Relaxed structures from a DFT study of an adlayer of CN on Ni/Si-terminated NiSi(010) (axes b < a < c)

They can include metastable forms and reference structures, such as a clean host or a free molecule. Learned potentials proposed many of the starting structures, and made any amorphous part.

A slab (C16N16Ni40Si40), relaxed in rev-vdW-DF2 with the first 32 atoms held:
112
Lattice="11.2008 0 0 -5.6004 10.3126 0 0 0 25" pbc="T T F"
Ni 1.742 0.04 6
Ni 7.342 0.04 6
Si -0.473 0.931 6
Si 5.128 0.931 6
Ni 1.058 2.618 6
Ni 6.659 2.618 6
Si 3.273 3.509 6
Si 8.873 3.509 6
Ni 1.742 5.196 6
Ni 7.343 5.196 6
Si -0.473 6.087 6
Si 5.128 6.087 6
Ni 1.058 7.774 6
Ni 6.659 7.774 6
Si -2.328 8.666 6
Si 3.273 8.666 6
Si 2.328 1.647 7.682
Si 7.928 1.647 7.682
Ni -1.058 2.538 7.682
Ni 4.542 2.538 7.682
Si 0.473 4.225 7.682
Si 6.073 4.225 7.682
Ni -1.742 5.117 7.682
Ni 3.858 5.117 7.682
Si -3.273 6.803 7.682
Si 2.328 6.803 7.682
Ni -1.058 7.695 7.682
Ni 4.542 7.695 7.682
Si 0.473 9.382 7.682
Si 6.073 9.382 7.682
Ni -1.742 10.273 7.682
Ni 3.858 10.273 7.682
Ni 0.985 2.639 9.238
Si 5.13 0.961 9.311
Ni 6.682 2.619 9.285
Si 3.235 3.522 9.338
Ni 7.39 5.179 9.338
Si 5.179 6.138 9.33
Ni 6.684 7.821 9.288
Ni 1.696 0.025 9.391
Ni 7.344 0.026 9.385
Si 10.696 0.885 9.436
Ni 1.695 5.204 9.355
Si -0.529 6.072 9.431
Ni 1.07 7.77 9.369
Si -2.339 8.68 9.421
Si 8.981 3.57 9.467
Si 3.396 8.793 9.455
Si 2.273 1.747 10.798
Ni 3.905 5.071 10.826
Si 2.543 6.833 10.818
Si 0.227 9.353 10.813
Si 7.969 1.679 10.893
Ni 4.548 2.457 10.943
Si 5.994 4.18 10.865
Ni 4.707 7.755 10.944
Ni 3.798 0.073 10.968
Si -3.451 6.755 10.984
Ni -1.137 7.572 11.041
Ni -0.948 2.472 11.071
Si 0.431 4.348 11.099
Si -4.948 9.435 11.306
Ni 9.507 0.039 11.43
Ni -1.826 5.194 11.424
Ni 7.083 0.027 12.385
Ni 1.152 7.817 12.403
Ni 1.265 2.715 12.583
Ni 2.031 5.318 12.584
Ni 2.054 0.391 12.738
C 3.929 1.445 12.662
Ni 6.924 2.539 12.732
Ni 7 5.018 12.66
C 9.771 1.469 12.83
C -1.564 6.635 12.827
Ni 6.754 7.447 12.878
N 3.027 2.177 13.343
N 8.837 2.321 13.299
N -2.495 7.441 13.332
C 0.271 9.15 13.313
C 3.374 6.49 13.432
C 5.811 3.767 13.48
Si 8.957 4.062 13.491
N 2.845 7.658 13.459
Si 3.292 9.355 13.508
Si 5.452 1.035 13.718
Si 0.099 6.159 13.656
Si 0.138 0.904 13.809
C 0.326 3.553 13.827
C 5.79 8.485 13.895
Si 3.014 3.829 13.975
N 4.753 4.247 14.026
Si 5.182 6.052 13.976
Si -2.491 9.09 13.977
N -0.725 9.564 13.996
N -0.53 4.39 14.145
N 5 9.377 14.195
C 8.146 4.574 15.078
C 2.527 10.017 15.06
C 0.191 6.803 15.378
C 5.175 1.578 15.458
C -0.01 1.395 15.576
C 2.445 3.928 15.704
C -2.994 8.978 15.736
C 5.132 6.434 15.774
N 7.678 0.204 16.013
N 7.695 4.979 16.076
N 0.246 7.357 16.402
N 4.848 2.039 16.477
N -0.155 1.723 16.686
N 2.025 4.184 16.761
N 4.926 6.844 16.846
N -3.436 9.024 16.813
